Relaxed structures: Pm-3m ZrRh3(100) on Fm-3m NdSb(100)

5 cells of ZrRh3(100) on 4 of NdSb(100), with [02-1] along [011]; the film is strained by +3.0% and +3.0% in the plane and −2.9% along its normal. The learned potential PET-MAD placed the film on the substrate, for up to three pairs of terminations. DFT then relaxed up to 6 Å on each side of the interface, with the rest of the substrate held and the rest of the film rigid, and the same atoms of each slab alone.

The interface (16 Nd, 45 Rh, 16 Sb and 15 Zr atoms), relaxed in r2SCAN+rVV10:
92
Lattice="9.0317 0 0 0 9.0317 0 0 0 34.56" pbc="T T F"
Sb 4.513 0.017 6.573
Sb 9.028 0.017 6.573
Sb 4.513 4.532 6.573
Sb 9.028 4.532 6.573
Nd 2.258 2.276 6.729
Nd 6.773 2.276 6.729
Nd 2.258 6.792 6.729
Nd 6.773 6.792 6.729
Nd 0 0.011 9.888
Nd 4.516 0.011 9.888
Sb 2.254 2.27 9.905
Sb 6.77 2.27 9.905
Nd 0 4.527 9.888
Nd 4.516 4.527 9.888
Sb 2.254 6.786 9.905
Sb 6.77 6.786 9.905
Sb 4.547 0.01 13.093
Sb 8.992 0.024 13.075
Nd 2.258 2.225 13.074
Nd 6.754 2.318 13.084
Sb 0.02 4.52 13.073
Sb 4.465 4.533 13.098
Nd 6.768 6.749 13.08
Nd 2.247 6.827 13.083
Nd 8.609 0.103 16.232
Nd 0.403 4.467 16.224
Nd 4.025 4.587 16.282
Nd 4.972 9.018 16.269
Sb 2.115 7.208 16.398
Sb 6.595 2.817 16.548
Sb 6.898 6.378 16.469
Sb 2.411 1.746 16.619
Rh 9.019 6.843 18.153
Rh 4.498 2.329 18.317
Rh 3.429 8.633 18.431
Rh 0.872 0.599 18.524
Rh 7.169 1.299 18.536
Rh 1.795 3.365 18.519
Rh 8.056 4.066 18.484
Rh 5.512 5.07 18.464
Rh 2.673 5.952 18.576
Rh 6.297 7.747 18.566
Zr 5.327 0.55 20.34
Rh 2.719 1.456 20.33
Rh 6.241 3.202 20.338
Zr 3.623 4.107 20.344
Rh 4.476 6.85 20.34
Zr 8.99 2.342 20.367
Rh 0.859 5.051 20.355
Zr 7.251 5.953 20.356
Zr 1.716 7.741 20.361
Rh 8.094 8.646 20.366
Rh 5.396 5.043 22.238
Rh 2.681 5.946 22.243
Rh 6.275 7.746 22.242
Rh 3.562 8.654 22.241
Rh 0.879 0.519 22.252
Rh 7.178 1.422 22.251
Rh 4.477 2.331 22.258
Rh 1.778 3.242 22.252
Rh 8.081 4.149 22.257
Rh 8.993 6.847 22.278
Zr 5.38 0.527 24.131
Zr 8.992 2.333 24.131
Zr 3.573 4.139 24.131
Zr 7.186 5.946 24.131
Zr 1.767 7.752 24.131
Rh 2.673 1.428 24.151
Rh 6.285 3.234 24.151
Rh 0.866 5.04 24.151
Rh 4.479 6.847 24.151
Rh 8.091 8.653 24.151
Rh 0.865 0.525 26.068
Rh 7.189 1.428 26.068
Rh 4.477 2.331 26.068
Rh 1.77 3.235 26.068
Rh 8.09 4.138 26.068
Rh 5.383 5.041 26.068
Rh 2.671 5.944 26.068
Rh 8.995 6.847 26.068
Rh 6.284 7.75 26.068
Rh 3.576 8.654 26.068
Zr 5.383 0.526 27.834
Zr 8.995 2.332 27.834
Zr 3.576 4.138 27.834
Zr 7.189 5.945 27.834
Zr 1.77 7.751 27.834
Rh 2.673 1.427 27.909
Rh 6.286 3.233 27.909
Rh 0.867 5.039 27.909
Rh 4.479 6.846 27.909
Rh 8.092 8.652 27.909

The strained slab of Pm-3m ZrRh3(100) alone (45 Rh and 15 Zr atoms), relaxed in r2SCAN+rVV10:
60
Lattice="9.0317 0 0 0 9.0317 0 0 0 22.4" pbc="T T F"
Rh 0.851 0.541 6.512
Rh 7.174 1.443 6.511
Rh 4.464 2.347 6.512
Rh 1.755 3.249 6.512
Rh 8.076 4.153 6.512
Rh 5.367 5.056 6.511
Rh 2.657 5.96 6.512
Rh 8.98 6.862 6.511
Rh 6.27 7.766 6.512
Rh 3.561 8.668 6.512
Zr 5.367 0.541 8.258
Rh 2.658 1.444 8.343
Zr 8.979 2.347 8.258
Rh 6.27 3.25 8.343
Zr 3.56 4.153 8.258
Rh 0.851 5.056 8.343
Zr 7.173 5.96 8.258
Rh 4.464 6.863 8.343
Zr 1.754 7.766 8.258
Rh 8.076 8.669 8.343
Rh 0.851 0.541 10.199
Rh 7.173 1.443 10.199
Rh 4.464 2.347 10.199
Rh 1.754 3.25 10.199
Rh 8.076 4.154 10.199
Rh 5.367 5.056 10.199
Rh 2.658 5.96 10.199
Rh 8.98 6.862 10.199
Rh 6.27 7.766 10.199
Rh 3.561 8.669 10.199
Zr 5.366 0.542 12.078
Rh 2.658 1.443 12.098
Zr 8.978 2.348 12.078
Rh 6.271 3.249 12.098
Zr 3.559 4.155 12.078
Rh 0.852 5.056 12.098
Zr 7.172 5.961 12.078
Rh 4.465 6.862 12.098
Zr 1.753 7.767 12.078
Rh 8.077 8.668 12.098
Rh 0.851 0.54 14.015
Rh 7.175 1.443 14.015
Rh 4.463 2.346 14.015
Rh 1.756 3.25 14.015
Rh 8.076 4.153 14.015
Rh 5.369 5.056 14.015
Rh 2.657 5.959 14.015
Rh 8.981 6.862 14.015
Rh 6.27 7.765 14.015
Rh 3.562 8.669 14.015
Zr 5.369 0.541 15.781
Zr 8.981 2.347 15.781
Zr 3.562 4.154 15.781
Zr 7.175 5.96 15.781
Zr 1.756 7.766 15.781
Rh 2.659 1.442 15.856
Rh 6.272 3.248 15.856
Rh 0.853 5.054 15.856
Rh 4.465 6.861 15.856
Rh 8.078 8.667 15.856

The interface (16 Nd, 45 Rh, 16 Sb and 15 Zr atoms), relaxed in r2SCAN+rVV10:
92
Lattice="9.0317 0 0 0 9.0317 0 0 0 35.84" pbc="T T F"
Sb 4.513 0.017 6.961
Sb 9.028 0.017 6.961
Sb 4.513 4.532 6.961
Sb 9.028 4.532 6.961
Nd 2.258 2.276 7.116
Nd 6.773 2.276 7.116
Nd 2.258 6.792 7.116
Nd 6.773 6.792 7.116
Nd 0 0.011 10.275
Nd 4.516 0.011 10.275
Sb 2.254 2.27 10.292
Sb 6.77 2.27 10.292
Nd 0 4.527 10.275
Nd 4.516 4.527 10.275
Sb 2.254 6.786 10.292
Sb 6.77 6.786 10.292
Nd 2.259 2.264 13.437
Sb 4.526 0.005 13.484
Nd 6.774 2.263 13.454
Sb 4.518 4.532 13.485
Sb 9.022 4.522 13.484
Nd 2.259 6.779 13.454
Nd 6.775 6.78 13.537
Sb 0.001 9.028 13.483
Sb 2.263 2.264 16.512
Nd 4.514 0.075 16.64
Nd 9.028 4.439 16.637
Nd 4.453 4.517 16.64
Nd 0.089 9.03 16.637
Sb 6.779 6.78 16.761
Sb 6.781 2.245 17.3
Sb 2.262 6.763 17.3
Rh 4.994 1.322 19.344
Rh 8.571 3.143 19.34
Rh 3.179 4.963 19.342
Rh 1.358 8.539 19.343
Zr 2.267 2.231 19.442
Rh 6.787 6.74 19.351
Zr 7.609 0.385 19.608
Zr 5.957 4.077 19.615
Zr 0.425 5.922 19.615
Zr 4.117 7.575 19.608
Rh 3.188 0.44 21.262
Rh 0.476 1.313 21.261
Rh 6.786 2.23 21.334
Rh 4.058 3.151 21.262
Rh 1.35 4.022 21.262
Rh 7.707 4.938 21.344
Rh 4.976 5.826 21.343
Rh 2.271 6.748 21.334
Rh 8.593 7.67 21.342
Rh 5.864 8.555 21.341
Rh 4.966 1.336 23.245
Zr 2.268 2.231 23.204
Rh 8.603 3.127 23.247
Rh 3.164 4.928 23.246
Rh 1.374 8.565 23.245
Zr 7.699 0.433 23.252
Zr 5.87 4.03 23.252
Zr 0.47 5.833 23.252
Rh 6.785 6.746 23.26
Zr 4.067 7.662 23.252
Rh 3.172 0.425 25.122
Rh 0.462 1.327 25.122
Rh 6.785 2.232 25.122
Rh 4.075 3.134 25.122
Rh 1.365 4.038 25.122
Rh 7.688 4.94 25.122
Rh 4.978 5.845 25.122
Rh 2.269 6.746 25.122
Rh 8.591 7.651 25.122
Rh 5.881 8.553 25.122
Zr 7.689 0.427 27.024
Zr 2.27 2.234 27.024
Zr 5.883 4.04 27.024
Zr 0.464 5.846 27.024
Zr 4.076 7.653 27.024
Rh 4.978 1.327 27.054
Rh 8.591 3.133 27.054
Rh 3.172 4.939 27.054
Rh 6.785 6.746 27.054
Rh 1.365 8.552 27.054
Rh 3.171 0.424 28.789
Rh 0.468 1.323 28.789
Rh 6.783 2.23 28.789
Rh 4.08 3.129 28.789
Rh 1.364 4.036 28.789
Rh 7.693 4.935 28.789
Rh 4.977 5.843 28.789
Rh 2.274 6.742 28.789
Rh 8.59 7.649 28.789
Rh 5.887 8.548 28.789

The strained slab of Pm-3m ZrRh3(100) alone (45 Rh and 15 Zr atoms), relaxed in r2SCAN+rVV10:
60
Lattice="9.0317 0 0 0 9.0317 0 0 0 22.4" pbc="T T F"
Zr 7.692 0.418 6.598
Rh 4.982 1.321 6.559
Zr 2.273 2.224 6.598
Rh 8.595 3.127 6.559
Zr 5.885 4.03 6.598
Rh 3.176 4.933 6.559
Zr 0.466 5.837 6.598
Rh 6.789 6.739 6.559
Zr 4.079 7.643 6.598
Rh 1.37 8.546 6.559
Rh 3.176 0.417 8.374
Rh 0.466 1.321 8.374
Rh 6.789 2.224 8.374
Rh 4.079 3.127 8.374
Rh 1.37 4.03 8.374
Rh 7.692 4.933 8.374
Rh 4.982 5.837 8.374
Rh 2.273 6.739 8.374
Rh 8.595 7.643 8.374
Rh 5.885 8.546 8.374
Zr 7.691 0.418 10.289
Rh 4.982 1.32 10.331
Zr 2.272 2.224 10.289
Rh 8.595 3.127 10.331
Zr 5.885 4.03 10.289
Rh 3.176 4.933 10.331
Zr 0.466 5.837 10.289
Rh 6.789 6.739 10.331
Zr 4.079 7.643 10.289
Rh 1.37 8.546 10.331
Rh 3.176 0.418 12.188
Rh 0.466 1.32 12.188
Rh 6.788 2.225 12.188
Rh 4.079 3.126 12.188
Rh 1.369 4.031 12.188
Rh 7.692 4.933 12.188
Rh 4.982 5.837 12.188
Rh 2.272 6.739 12.188
Rh 8.595 7.644 12.188
Rh 5.885 8.545 12.188
Zr 7.693 0.42 14.09
Rh 4.982 1.32 14.12
Zr 2.274 2.226 14.09
Rh 8.595 3.126 14.12
Zr 5.886 4.033 14.09
Rh 3.176 4.932 14.12
Zr 0.468 5.839 14.09
Rh 6.788 6.739 14.12
Zr 4.08 7.645 14.09
Rh 1.369 8.545 14.12
Rh 3.175 0.416 15.855
Rh 0.472 1.315 15.855
Rh 6.787 2.223 15.855
Rh 4.084 3.122 15.855
Rh 1.368 4.029 15.855
Rh 7.697 4.928 15.855
Rh 4.981 5.835 15.855
Rh 2.278 6.734 15.855
Rh 8.594 7.642 15.855
Rh 5.891 8.541 15.855
